Relaxed surfaces of CdNa3OF11Mg4 (Pm)

Miller indices refer to the conventional cell with roughly a = 5.5 Å, b = 7.7 Å, c = 5.4 Å, beta = 90.1°. A slab's termination, or an adsorbate's site, needn't be the most stable one. Unless it was free, the lattice is the bulk crystal's, which may come from another functional.

A (010) slab (2 Cd, 22 F, 8 Mg, 6 Na and 2 O atoms), relaxed in r2SCAN+rVV10 with the first 14 atoms held:
40
Lattice="5.2967 0 0 0.0348 5.5055 0 0 0 28.6269" pbc="T T F"
F 3.805 1.597 12.729
F 4.306 4.4 12.765
Mg 2.646 5.494 13.093
Mg 0.04 2.767 13.175
F 1.075 1.158 13.585
F 1.614 3.855 13.587
F 3.157 0.174 15.04
Na 2.583 2.414 15.04
F 4.751 2.952 15.04
Na 0.103 5.217 15.04
F 1.075 1.158 16.495
F 1.614 3.855 16.494
Mg 0.04 2.767 16.905
Mg 2.646 5.494 16.988
F 4.833 2.977 7.394
F 3.102 0.201 7.464
Na 2.734 2.382 7.55
Na 5.255 5.173 7.539
F 1.035 1.126 8.86
F 1.644 3.827 8.858
Mg 0.044 2.762 9.25
Mg 2.636 5.49 9.358
F 3.782 1.625 9.724
F 4.322 4.412 9.693
Cd 0.021 0.266 11.233
F 0.488 2.604 11.219
Na 2.712 3.045 11.233
O 2.099 5.333 11.226
F 3.812 1.591 17.385
F 4.298 4.393 17.35
O 2.07 5.338 18.842
Cd 5.286 0.233 18.934
F 0.521 2.628 18.851
Na 2.763 3.027 18.91
F 3.943 1.493 20.434
F 4.209 4.293 20.471
Mg 2.546 0.011 20.678
Mg 0.169 2.801 20.777
F 1.207 1.269 21.259
F 1.568 3.982 21.308

A (100) slab (2 Cd, 22 F, 8 Mg, 6 Na and 2 O atoms), relaxed in r2SCAN+rVV10 with the first 16 atoms held:
40
Lattice="5.2967 0 0 0 7.6303 0 0 0 25.2858" pbc="T T F"
Na 2.618 3.815 10.929
F 0.523 0 11.123
Mg 0.075 1.95 11.283
Mg 0.075 5.68 11.283
F 4.786 3.815 11.468
Na 2.748 0 11.554
F 1.649 2.361 12.37
F 1.649 5.269 12.37
F 4.34 1.539 12.916
F 4.34 6.091 12.916
Na 0.137 3.815 13.733
O 2.135 0 13.85
Mg 2.68 1.868 14.01
Mg 2.68 5.763 14.01
F 3.226 3.815 14.194
Cd 0.091 0 14.277
F 4.432 1.766 7.648
F 4.432 5.864 7.648
O 2.159 0 8.272
Na 5.2 3.815 8.316
Cd 0.097 0 8.511
F 2.88 3.815 8.457
Mg 2.739 1.803 8.6
Mg 2.739 5.828 8.6
F 1.091 2.323 9.634
F 1.091 5.308 9.634
F 3.734 1.615 10.257
F 3.734 6.015 10.257
F 1.097 2.346 15.093
F 1.097 5.285 15.093
F 3.882 1.559 15.642
F 3.882 6.071 15.642
Na 2.686 3.815 16.585
Mg 0.184 2.001 16.745
Mg 0.184 5.63 16.745
F 0.261 0 16.793
Na 2.607 0 16.871
F 4.875 3.815 17.09
F 1.836 2.019 17.642
F 1.836 5.611 17.642

A (101) slab (3 Cd, 33 F, 12 Mg, 9 Na and 3 O atoms), relaxed in r2SCAN+rVV10 with the first 20 atoms held:
60
Lattice="7.6157 0 0 0 7.6303 0 0 0 25.1741" pbc="T T F"
Na 3.916 3.815 11.239
Na 0.041 3.815 11.383
F 5.627 2.361 11.535
F 5.627 5.269 11.535
F 2.482 1.504 11.558
F 2.482 6.127 11.558
Cd 0.466 0 11.726
Na 4.278 0 11.765
O 6.361 0 12.909
F 0.391 2.36 13.11
F 0.391 5.27 13.11
F 2.807 3.815 13.179
Mg 6.1 1.868 13.413
Mg 6.1 5.763 13.413
Mg 2.269 1.95 13.474
Mg 2.269 5.68 13.474
F 1.844 0 13.688
F 4.162 1.539 13.857
F 5.857 3.815 13.935
F 4.162 6.091 13.857
Na 0.2 3.815 7.648
F 6.02 1.421 7.727
F 1.745 2.312 7.66
Na 3.382 3.815 7.747
F 1.745 5.319 7.66
F 6.02 6.209 7.727
Na 0.382 0 7.934
Cd 4.282 0 8.044
O 2.473 0 8.994
F 4.059 2.354 9.299
F 6.448 3.815 9.316
F 4.059 5.276 9.299
Mg 2.155 1.847 9.572
Mg 2.155 5.783 9.572
Mg 5.944 1.945 9.67
Mg 5.944 5.686 9.67
F 0.229 1.519 9.935
F 0.229 6.111 9.935
F 5.55 0 9.95
F 1.886 3.815 9.998
Na 0.23 3.815 15.237
F 6.457 1.512 15.339
F 1.974 2.361 15.334
F 1.974 5.269 15.334
F 6.457 6.118 15.339
Na 4.034 3.815 15.385
Cd 4.334 0 15.68
Na 0.59 0 15.752
O 2.617 0 16.862
F 4.34 2.177 16.965
F 4.34 5.453 16.965
F 6.477 3.815 17.069
Mg 2.345 1.917 17.224
Mg 6.247 1.912 17.235
Mg 2.345 5.713 17.224
Mg 6.247 5.718 17.235
F 5.867 0 17.522
F 0.464 1.664 17.624
F 0.464 5.966 17.624
F 2.32 3.815 17.693

A (10-1) slab (3 Cd, 33 F, 12 Mg, 9 Na and 3 O atoms), relaxed in r2SCAN+rVV10 with the first 20 atoms held:
60
Lattice="7.6303 0 0 0 7.6639 0 0 0 24.9365" pbc="T T F"
Cd 0 3.78 11.217
Na 0 7.573 11.215
F 2.36 2.4 11.346
F 5.27 2.4 11.346
F 1.539 5.487 11.412
F 6.091 5.487 11.412
Na 3.815 0.448 11.556
Na 3.815 4.139 11.629
F 3.815 6.217 12.739
F 1.504 0.185 13.002
F 6.127 0.185 13.002
O 0 2.664 12.982
Mg 1.868 2.171 13.263
Mg 5.763 2.171 13.263
Mg 1.95 5.943 13.288
Mg 5.68 5.943 13.288
F 3.815 1.659 13.527
F 2.361 4.066 13.663
F 5.269 4.066 13.663
F 0 5.745 13.722
F 1.602 1.544 7.529
F 6.028 1.544 7.529
F 2.258 5.967 7.53
F 5.372 5.967 7.53
Na 0 4.481 7.68
Na 3.815 0.057 7.803
Na 3.815 4.318 7.759
Cd 0 0.138 7.891
F 3.815 2.325 8.836
F 1.519 3.89 9.195
F 6.112 3.89 9.195
O 0 6.233 9.192
Mg 1.988 2.018 9.452
Mg 5.642 2.018 9.452
Mg 1.909 5.862 9.5
Mg 5.722 5.862 9.5
F 3.815 5.378 9.733
F 2.357 0.114 9.764
F 5.273 0.114 9.764
F 0 1.7 9.788
F 2.376 6.374 15.127
F 5.255 6.374 15.127
Cd 0 0.057 15.229
F 1.525 1.765 15.184
F 6.106 1.765 15.184
Na 0 4.108 15.328
Na 3.815 4.308 15.507
Na 3.815 0.403 15.559
O 0 6.241 16.684
F 3.815 2.362 16.779
F 1.813 4.097 16.801
F 5.817 4.097 16.801
Mg 1.902 6.085 17.034
Mg 5.728 6.085 17.034
Mg 1.872 2.179 17.069
Mg 5.758 2.179 17.069
F 2.191 0.324 17.406
F 5.439 0.324 17.406
F 3.815 5.774 17.398
F 0 2.151 17.498
